Relaxed structures: In0.125Al0.0625Ga0.8125As/In0.375Al0.625As0.4375P0.5625 on InP(001)

Each layer is strained to the substrate's lattice, and an alloy is one quasirandom cell.

Bulk In0.375Al0.625As0.4375P0.5625, strained in its (001) plane (10 Al, 7 As, 6 In and 9 P atoms), relaxed in r2SCAN+rVV10:
32
Lattice="8.3226 0 0 0 8.3226 0 0 0 11.0046" pbc="T T T"
Al 0.092 4.212 0.642
Al 4.083 4.218 0.641
In 0.044 8.283 0.696
Al 4.13 8.264 0.695
As 6.244 4.187 1.842
P 2.096 4.187 2.024
P 6.13 8.3 1.96
P 2.208 8.304 2.132
Al 2.157 2.11 3.336
In 6.161 2.076 3.373
Al 2.117 6.218 3.389
In 6.208 6.248 3.435
As 0.108 2.065 4.694
P 0.117 6.255 4.696
P 4.041 2.18 4.813
P 4.042 6.144 4.813
In 0.033 4.204 6.195
Al 4.114 4.171 6.156
In 0.078 8.275 6.236
In 4.083 8.315 6.207
As 6.122 4.18 7.613
As 2.195 4.176 7.679
As 6.235 8.301 7.727
P 2.088 8.301 7.786
Al 2.11 2.055 8.963
Al 6.206 2.11 8.99
Al 2.112 6.259 9.033
Al 6.205 6.209 9.062
As 0.02 2.178 10.259
P 0.023 6.149 10.253
As 4.136 2.065 10.374
P 4.133 6.254 10.358

A superlattice of the two layers (17 Al, 33 As, 19 Ga, 12 In and 15 P atoms), relaxed in r2SCAN:
96
Lattice="8.3226 0 0 0 8.3226 0 0 0 33.1351" pbc="T T T"
Ga 4.097 0.002 0.684
Ga 0.044 4.199 0.677
Ga 4.106 4.16 0.69
In 0.049 8.292 0.678
As 6.238 4.16 2.006
As 6.143 0.008 2.068
As 2.073 4.163 2.122
As 2.168 0.003 2.201
Ga 6.222 2.096 3.429
Ga 6.214 6.232 3.394
Al 2.088 2.099 3.501
Ga 2.099 6.226 3.499
As 4.173 2.094 4.845
As 8.301 2.08 4.822
As 4.196 6.231 4.823
As 8.281 6.245 4.784
Ga 4.189 4.177 6.19
Ga 8.287 4.181 6.178
Ga 4.189 8.308 6.194
Ga 8.289 8.305 6.183
As 2.086 4.251 7.487
As 2.074 8.232 7.508
As 6.244 0.001 7.607
As 6.228 4.163 7.586
In 2.096 2.092 8.968
Ga 6.229 2.096 8.975
Ga 2.095 6.228 8.95
Ga 6.232 6.229 8.965
As 0 6.154 10.299
As 8.225 2.173 10.388
As 4.169 6.248 10.365
As 4.261 2.071 10.454
Ga 4.186 4.181 11.765
Ga 8.3 4.186 11.787
Ga 4.198 8.299 11.804
In 8.299 8.301 11.803
As 2.099 4.161 13.117
As 2.181 0 13.215
As 6.225 4.187 13.187
As 6.155 8.304 13.305
Al 2.118 2.102 14.521
Ga 2.118 6.219 14.521
Ga 6.202 2.118 14.596
Ga 6.208 6.21 14.628
As 0.037 2.167 15.862
As 0.044 6.159 15.886
As 4.121 2.091 15.98
As 4.118 6.232 15.986
Al 0.101 4.155 17.312
Al 4.081 4.165 17.332
In 0.058 0.008 17.371
Al 4.122 8.318 17.351
As 6.251 4.168 18.514
P 6.128 8.318 18.617
P 2.095 4.163 18.712
P 2.218 8.321 18.814
Al 2.161 2.105 20.042
In 6.162 2.073 20.068
Al 2.12 6.218 20.06
In 6.211 6.251 20.086
As 0.108 2.064 21.389
P 0.116 6.255 21.366
P 4.045 2.178 21.513
P 4.049 6.143 21.484
Al 4.117 4.176 22.845
In 0.036 4.21 22.884
In 0.077 8.27 22.922
In 4.089 8.307 22.899
As 6.124 4.183 24.307
As 2.199 4.18 24.371
As 6.24 8.299 24.422
P 2.088 8.298 24.473
Al 2.113 2.052 25.655
Al 6.208 2.11 25.687
Al 2.112 6.262 25.729
Al 6.208 6.209 25.762
As 0.024 2.182 26.958
P 0.026 6.144 26.954
As 4.136 2.057 27.072
P 4.134 6.263 27.056
Al 4.084 4.22 28.329
Al 0.098 4.213 28.357
In 0.038 8.283 28.394
Al 4.132 8.261 28.421
As 6.231 4.189 29.538
P 2.119 4.189 29.73
P 6.142 8.293 29.685
P 2.188 8.298 29.849
Al 2.162 2.112 31.043
In 6.154 2.087 31.08
Al 2.12 6.211 31.115
In 6.204 6.23 31.157
As 0.107 2.18 32.397
P 0.114 6.144 32.431
P 4.039 2.095 32.53
P 4.045 6.23 32.555
